Relaxed structures from a DFT study of a (110) superlattice of rutile TiO2 and HfO2; 1 and 3 cation planes in turn, stress-free

They can include metastable forms, forms that only their symmetry keeps from distorting, and reference structures, such as a clean host or a free molecule. Many lattices were held, and may come from another functional. Learned potentials proposed many of the starting structures, and made any amorphous part.

A crystal, started in the rutile structure (Hf3TiO8), loosely relaxed in PBEsol with the lattice free:
{"group": "Pmc2_1", "cell": {"a": 13.462, "b": 6.788, "c": 6.351}, "sites": [["Hf", "2b", 0.5, 0.0024, 0.9982], ["Hf", "2b", 0.5, 0.4999, 0.2485], ["Hf", "4c", 0.2438, 0.0004, 0.2477], ["Hf", "4c", 0.2467, 0.4963, 0.9989], ["O", "2a", 0, 0.1903, 0.7454], ["O", "2a", 0, 0.2111, 0.2732], ["O", "2b", 0.5, 0.1954, 0.2505], ["O", "2b", 0.5, 0.1954, 0.746], ["O", "4c", 0.0921, 0.4912, 0.0003], ["O", "4c", 0.1438, 0.0031, 0.9984], ["O", "4c", 0.2457, 0.3045, 0.7454], ["O", "4c", 0.2467, 0.3047, 0.2521], ["O", "4c", 0.3442, 0.0029, 0.998], ["O", "4c", 0.4008, 0.4972, 0.9985], ["Ti", "2a", 0, 0.0271, 0.4638], ["Ti", "2a", 0, 0.4749, 0.787]]}

A crystal, started in the rutile structure (Hf3TiO8), loosely relaxed in PBEsol with the lattice free:
{"group": "Pmc2_1", "cell": {"a": 13.457, "b": 6.777, "c": 6.358}, "sites": [["Hf", "2a", 0, 0.0004, 0.9884], ["Hf", "2a", 0, 0.5, 0.7368], ["Hf", "4c", 0.253, 0.4995, 0.987], ["Hf", "4c", 0.2564, 0.0001, 0.7408], ["O", "2a", 0, 0.1953, 0.7379], ["O", "2a", 0, 0.1953, 0.2386], ["O", "2b", 0.5, 0.1986, 0.2381], ["O", "2b", 0.5, 0.2036, 0.7308], ["O", "4c", 0.099, 0.4996, 0.9868], ["O", "4c", 0.1559, 0.0004, 0.9896], ["O", "4c", 0.2535, 0.3047, 0.7362], ["O", "4c", 0.2537, 0.3046, 0.2372], ["O", "4c", 0.3566, 0.0005, 0.99], ["O", "4c", 0.4077, 0.4991, 0.9811], ["Ti", "2b", 0.5, 0.0052, 0.5434], ["Ti", "2b", 0.5, 0.4935, 0.2689]]}

A crystal, started in the rutile structure (Hf3TiO8), relaxed in PBEsol with the lattice free:
{"group": "Pm", "cell": {"a": 3.169, "b": 13.453, "c": 6.812, "beta": 90.4}, "sites": [["Hf", "1b", 0.0121, 0.5, 0.0068], ["Hf", "1b", 0.5112, 0.5, 0.5067], ["Hf", "2c", 0.0105, 0.2458, 0.5072], ["Hf", "2c", 0.5137, 0.2441, 0.007], ["O", "1a", 0.4664, 0, 0.2086], ["O", "1a", 0.5241, 0, 0.8214], ["O", "1b", 0.51, 0.5, 0.8113], ["O", "1b", 0.5141, 0.5, 0.2022], ["O", "2c", 0.0064, 0.0914, 0.5046], ["O", "2c", 0.0112, 0.4005, 0.5067], ["O", "2c", 0.0126, 0.1437, 0.006], ["O", "2c", 0.0129, 0.3442, 0.007], ["O", "2c", 0.5087, 0.2457, 0.3111], ["O", "2c", 0.5127, 0.2458, 0.7028], ["Ti", "1a", 0.0867, 0, 0.9852], ["Ti", "1a", 0.4536, 0, 0.4767]]}

A crystal, started in the rutile structure (Hf3TiO8), relaxed in r2SCAN+rVV10 with the lattice free:
{"group": "Pm", "cell": {"a": 3.172, "b": 13.434, "c": 6.797, "beta": 90.34}, "sites": [["Hf", "1b", 0.0118, 0.5, 0.007], ["Hf", "1b", 0.511, 0.5, 0.507], ["Hf", "2c", 0.0103, 0.2457, 0.5075], ["Hf", "2c", 0.5132, 0.2442, 0.0073], ["O", "1a", 0.4735, 0, 0.2073], ["O", "1a", 0.5207, 0, 0.8198], ["O", "1b", 0.51, 0.5, 0.8115], ["O", "1b", 0.5134, 0.5, 0.2025], ["O", "2c", 0.0065, 0.0914, 0.5039], ["O", "2c", 0.011, 0.4005, 0.507], ["O", "2c", 0.0121, 0.1437, 0.0063], ["O", "2c", 0.0125, 0.3443, 0.0072], ["O", "2c", 0.5088, 0.2459, 0.3113], ["O", "2c", 0.5121, 0.2457, 0.7031], ["Ti", "1a", 0.082, 0, 0.985], ["Ti", "1a", 0.4598, 0, 0.4763]]}

A crystal, started in the rutile structure (Hf3TiO8), relaxed in LDA with the lattice free:
{"group": "Pm", "cell": {"a": 3.146, "b": 13.343, "c": 6.759, "beta": 90.39}, "sites": [["Hf", "1b", 0.0107, 0.5, 0.0072], ["Hf", "1b", 0.5097, 0.5, 0.5072], ["Hf", "2c", 0.0092, 0.2451, 0.5077], ["Hf", "2c", 0.5125, 0.244, 0.0076], ["O", "1a", 0.4736, 0, 0.2069], ["O", "1a", 0.5254, 0, 0.8196], ["O", "1b", 0.5086, 0.5, 0.8116], ["O", "1b", 0.5128, 0.5, 0.2028], ["O", "2c", 0.0054, 0.0907, 0.5033], ["O", "2c", 0.0097, 0.4002, 0.5072], ["O", "2c", 0.0116, 0.1432, 0.0067], ["O", "2c", 0.0117, 0.3442, 0.0074], ["O", "2c", 0.5073, 0.2455, 0.3114], ["O", "2c", 0.5114, 0.2451, 0.7036], ["Ti", "1a", 0.0825, 0, 0.9835], ["Ti", "1a", 0.4741, 0, 0.4754]]}
